Relaxed point defects in La3Ir2B2N3 (I4/mmm)

Each is one defect in a periodic cell, named by the atoms that it adds and removes. Nearby atoms may have rearranged, and its site needn't be the most stable one. Unless it was free, the lattice is the bulk crystal's, which may come from another functional.

One Ir vacancy (B18Ir17La27N27), relaxed in r2SCAN:
89
Lattice="11.5542 0 0 -5.7771 -5.7771 10.1989 0 -23.1084 20.3979" pbc="T T T"
La 1.937 -1.936 2.561
La 5.777 -1.915 2.581
La 9.617 -1.936 2.561
B 0 -3.851 3.99
B 3.838 -3.851 4.004
B 7.716 -3.851 4.004
Ir -1.926 -3.851 5.1
Ir 1.926 -3.851 5.1
Ir 5.777 -3.851 5.099
B 1.9 -5.782 6.199
B 5.777 -5.791 6.195
B 9.655 -5.782 6.199
La 0 -7.718 7.622
La 3.862 -7.691 7.638
La 7.692 -7.691 7.638
N -1.912 -5.797 7.683
N 1.912 -5.797 7.683
N 5.777 -5.775 7.68
N 3.851 -11.554 10.199
N 7.703 -11.554 10.199
La -1.921 -9.629 10.215
La 1.921 -9.629 10.215
La 5.777 -9.629 10.199
N -3.851 -7.703 10.199
N 0 -7.7 10.189
N 3.851 -7.703 10.199
La 5.777 -5.772 10.183
N 1.946 -13.493 12.715
N 5.777 -13.515 12.705
N 9.609 -13.493 12.715
N -1.924 -9.629 12.718
N 1.924 -9.629 12.718
N 5.777 -9.629 12.699
La 0 -11.565 12.78
La 3.84 -11.544 12.76
La 7.715 -11.544 12.76
B 5.777 -13.362 14.146
B -1.931 -13.506 14.199
B 1.931 -13.506 14.199
Ir 0 -17.331 15.298
Ir 3.93 -17.253 15.298
Ir 7.624 -17.253 15.298
Ir -1.927 -15.406 15.305
Ir 1.927 -15.406 15.305
Ir 3.93 -13.559 15.298
Ir 7.624 -13.559 15.298
Ir 0 -13.48 15.298
Ir -1.951 -11.58 15.298
Ir 1.951 -11.58 15.298
Ir 5.777 -11.555 15.292
B 0 -15.406 16.408
B 3.733 -15.406 16.451
B 7.821 -15.406 16.451
La -1.915 -17.343 17.836
La 1.915 -17.343 17.836
La 5.777 -17.316 17.821
N 0 -19.259 17.879
N 3.865 -19.237 17.882
N 7.689 -19.237 17.882
N -3.886 -15.406 17.892
N 0 -15.406 17.897
N 3.886 -15.406 17.892
La 3.853 -23.107 20.398
La 7.701 -23.107 20.398
N -1.928 -21.183 20.408
N 1.928 -21.183 20.408
N 5.777 -21.183 20.398
La 0 -19.262 20.381
La 3.853 -19.259 20.398
La 7.701 -19.259 20.398
N 5.777 -17.334 20.388
N 0 -23.074 22.904
N 3.832 -23.095 22.914
N 7.723 -23.095 22.914
La -1.911 -21.183 22.975
La 1.911 -21.183 22.975
La 5.777 -21.183 22.962
B 0 -23.226 24.345
B -3.846 -23.082 24.398
B 3.846 -23.082 24.398
Ir -3.826 -25.008 25.497
Ir 0 -25.033 25.491
Ir 3.826 -25.008 25.497
B -1.9 -25.029 26.597
B 1.9 -25.029 26.597
B 5.777 -25.021 26.592
La -3.84 -26.96 28.016
La 0 -26.96 28.032
La 3.84 -26.96 28.016

One N vacancy (B18Ir18La27N26, net moment 0.9 μB), relaxed in r2SCAN:
89
Lattice="11.5542 0 0 -5.7771 -5.7771 10.1989 0 -23.1084 20.3979" pbc="T T T"
La 0 0 0
La 3.866 0 0
La 7.689 0 0
La 1.919 -1.919 2.599
La 5.777 -1.928 2.567
La 9.635 -1.919 2.599
B 0 -3.861 3.99
B 3.846 -3.846 3.991
B 7.709 -3.846 3.991
Ir 0 -5.777 5.099
Ir -1.924 -3.853 5.099
Ir 1.924 -3.853 5.099
Ir 5.777 -3.848 5.095
B 1.917 -5.777 6.209
B 5.777 -5.777 6.204
B 9.638 -5.777 6.209
La 0 -7.705 7.631
La 3.858 -7.696 7.6
La 7.696 -7.696 7.6
N -1.927 -5.777 7.696
N 1.927 -5.777 7.696
N 5.777 -5.777 7.698
N 3.852 -11.554 10.199
N 7.702 -11.554 10.199
La 5.777 -9.643 10.199
La -2.044 -9.51 10.199
La 2.044 -9.51 10.199
N -3.799 -7.756 10.199
N 3.799 -7.756 10.199
N 0 -7.702 10.199
N 1.925 -13.479 12.698
N 5.777 -13.482 12.702
N 9.629 -13.479 12.698
N -1.925 -9.629 12.698
N 1.925 -9.629 12.698
N 5.777 -9.627 12.702
La 3.849 -11.554 12.766
La 7.705 -11.554 12.766
La 0 -11.554 12.899
B -1.932 -13.486 14.19
B 1.932 -13.486 14.19
B 5.777 -13.471 14.189
Ir 0 -17.331 15.298
Ir 3.848 -17.331 15.303
Ir 7.706 -17.331 15.303
Ir -1.924 -15.408 15.298
Ir 1.924 -15.408 15.298
Ir 5.777 -15.402 15.303
Ir -3.853 -13.478 15.298
Ir 0 -13.483 15.294
Ir 3.853 -13.478 15.298
Ir -1.929 -11.554 15.294
Ir 1.929 -11.554 15.294
B 0 -15.415 16.408
B 3.846 -15.4 16.407
B 7.709 -15.4 16.407
La 5.777 -17.331 17.698
La -1.928 -17.331 17.83
La 1.928 -17.331 17.83
N 0 -19.259 17.894
N 3.852 -19.256 17.899
N 7.702 -19.256 17.899
N -3.852 -15.406 17.899
N 0 -15.404 17.894
N 3.852 -15.406 17.899
N 5.777 -21.184 20.398
N -1.978 -21.13 20.398
N 1.978 -21.13 20.398
La -3.733 -19.376 20.398
La 3.733 -19.376 20.398
La 0 -19.243 20.398
N 0 -23.108 22.899
N 3.85 -23.108 22.901
N 7.704 -23.108 22.901
La -1.919 -21.189 22.997
La 1.919 -21.189 22.997
La 5.777 -21.181 22.965
B -3.861 -23.108 24.388
B 0 -23.108 24.393
B 3.861 -23.108 24.388
Ir -3.853 -25.032 25.497
Ir 0 -25.038 25.502
Ir 3.853 -25.032 25.497
B -1.932 -25.04 26.606
B 1.932 -25.04 26.606
B 5.777 -25.025 26.607
La -3.858 -26.966 27.998
La 0 -26.958 28.029
La 3.858 -26.966 27.998
